Relaxed structures: R-3m BaGeF6(11-20) on R-3m BaSiF6(11-20)

1 cell of BaGeF6(11-20) on 1 of BaSiF6(11-20), with [1-10-1] along [1-10-1]; the film is strained by −1.7% and −1.9% in the plane and +1.5% along its normal. The learned potential PET-MAD placed the film on the substrate, for up to three pairs of terminations. DFT then relaxed up to 6 Å on each side of the interface, with the rest of the substrate held and the rest of the film rigid, and the same atoms of each slab alone.

The interface (11 Ba, 66 F, 5 Ge and 6 Si atoms), relaxed in r2SCAN+rVV10:
88
Lattice="4.7223 0 0 -1.324 6.0493 0 0 0 53.76" pbc="T T F"
F 3.409 0.625 7.448
F -0.015 5.421 7.453
F 1.574 1.524 8.609
F 1.827 4.521 8.605
Si 1.039 6.047 8.581
Ba -0.66 3.023 8.729
F 3.416 0.566 9.815
F -0.006 5.48 9.821
F 0.616 2.49 11.075
F 2.782 3.558 11.075
Ba -1.323 6.048 12.216
F 2.403 1.486 12.261
Si 1.7 3.024 12.271
F 0.998 4.563 12.26
F 0.612 2.489 13.45
F 2.786 3.56 13.45
F 3.448 0.536 14.64
F -0.05 5.514 14.64
Si 2.361 0 15.828
F 1.655 1.543 15.828
Ba -0.662 3.025 15.828
F 1.743 4.506 15.828
F 3.448 0.536 17.015
F -0.05 5.514 17.015
F 0.612 2.489 18.206
F 2.786 3.56 18.206
Ba 0 0 19.394
F 2.405 1.482 19.394
Si 1.699 3.025 19.394
F 0.993 4.568 19.394
F 0.612 2.489 20.581
F 2.786 3.56 20.581
F 3.448 0.536 21.772
F -0.05 5.514 21.772
F 1.747 4.49 22.925
F 1.661 1.518 22.995
Ba 4.06 3.011 22.97
Si 1.047 6.03 22.955
F 3.473 0.497 24.133
F -0.018 5.476 24.154
F 2.699 3.576 25.33
F 0.534 2.509 25.421
F 2.386 1.461 26.463
Ba 3.384 6.027 26.531
Si 1.688 3.001 26.563
F 0.983 4.542 26.654
F 2.842 3.498 27.694
F 0.679 2.424 27.793
F 3.382 0.607 28.884
F -0.23 5.487 29.001
F 1.737 4.388 30.076
Ba 4.029 2.998 30.169
Ge 1.004 6.023 30.196
F 1.598 1.61 30.308
F 3.556 0.513 31.39
F -0.053 5.386 31.499
F 0.458 2.444 32.647
F 2.747 3.611 32.605
F 2.378 1.366 33.83
Ge 1.637 3.003 33.882
F 0.912 4.643 33.936
Ba 3.347 6.019 33.874
F 0.506 2.388 35.138
F 2.799 3.562 35.137
F 3.462 0.537 36.306
F -0.156 5.413 36.305
F 1.58 1.593 37.563
Ba 4.014 2.975 37.566
F 1.727 4.356 37.564
Ge 0.99 6 37.565
F 3.461 0.537 38.826
F -0.156 5.413 38.826
F 0.506 2.388 39.993
F 2.8 3.562 39.994
Ge 1.653 2.974 41.239
F 2.387 1.338 41.256
F 0.921 4.612 41.252
Ba 3.352 5.999 41.306
F 0.512 2.389 42.505
F 2.79 3.563 42.506
F -0.107 5.395 43.743
F 3.429 0.544 43.751
Ba 4.016 2.973 44.888
F 1.517 1.576 45.031
F 1.794 4.366 45.045
Ge 0.993 5.996 45.064
F -0.135 5.312 46.248
F 3.433 0.635 46.255

The slab of R-3m BaSiF6(11-20) alone (6 Ba, 36 F and 6 Si atoms), relaxed in r2SCAN+rVV10:
48
Lattice="4.7223 0 0 -1.324 6.0493 0 0 0 33.6" pbc="T T F"
F 3.409 0.625 6.638
F -0.015 5.421 6.642
F 1.574 1.524 7.798
F 1.827 4.521 7.795
Si 1.039 6.047 7.77
Ba -0.66 3.023 7.919
F 3.416 0.566 9.004
F -0.006 5.48 9.01
F 0.616 2.49 10.265
F 2.782 3.558 10.265
F 0.998 4.563 11.449
Ba -1.323 6.048 11.405
F 2.403 1.486 11.45
Si 1.7 3.024 11.461
F 0.612 2.489 12.639
F 2.786 3.56 12.639
F 3.448 0.536 13.83
F -0.05 5.514 13.83
Si 2.361 0 15.018
F 1.655 1.543 15.018
Ba -0.662 3.025 15.018
F 1.743 4.506 15.018
F 3.448 0.536 16.205
F -0.05 5.514 16.205
F 0.612 2.489 17.396
F 2.786 3.56 17.396
Ba 0 0 18.583
F 2.405 1.482 18.583
Si 1.699 3.025 18.583
F 0.993 4.568 18.583
F 0.612 2.489 19.771
F 2.786 3.56 19.771
F 3.448 0.536 20.961
F -0.05 5.514 20.961
Si 1.038 6.048 22.14
F 1.659 1.537 22.154
Ba 4.06 3.024 22.193
F 1.74 4.51 22.151
F 3.445 0.533 23.336
F -0.044 5.515 23.338
F 0.643 2.459 24.595
F 2.741 3.593 24.589
Ba 4.721 0 25.683
F 2.482 1.496 25.801
Si 1.696 3.024 25.83
F 0.908 4.552 25.807
F 0.648 2.4 26.962
F 2.75 3.648 26.954

The strained slab of R-3m BaGeF6(11-20) alone (5 Ba, 30 F and 5 Ge atoms), relaxed in r2SCAN+rVV10:
40
Lattice="4.7223 0 0 -1.324 6.0493 0 0 0 30.72" pbc="T T F"
F 3.358 0.687 6.652
F -0.211 5.37 6.748
F 1.782 4.372 7.799
Ge 0.99 6.005 7.886
F 1.52 1.583 8.025
Ba 4.004 2.987 8.06
F 3.503 0.508 9.148
F -0.032 5.36 9.247
F 2.731 3.602 10.42
F 0.453 2.427 10.46
F 2.366 1.357 11.638
Ba 3.334 6.009 11.64
Ge 1.625 2.991 11.704
F 0.901 4.631 11.739
F 0.493 2.379 12.95
F 2.786 3.553 12.95
F 3.449 0.528 14.118
F -0.169 5.403 14.118
F 1.567 1.584 15.376
Ba 4.001 2.966 15.378
F 1.714 4.347 15.377
Ge 0.977 5.99 15.378
F 3.448 0.528 16.638
F -0.169 5.403 16.639
F 0.493 2.378 17.806
F 2.787 3.552 17.807
F 2.374 1.328 19.069
Ge 1.64 2.965 19.052
F 0.908 4.602 19.064
Ba 3.339 5.989 19.119
F 0.499 2.379 20.317
F 2.776 3.553 20.319
F 3.416 0.535 21.564
F -0.12 5.386 21.555
Ba 4.003 2.963 22.701
F 1.504 1.567 22.844
F 1.781 4.357 22.857
Ge 0.98 5.987 22.876
F 3.421 0.626 24.068
F -0.148 5.303 24.061
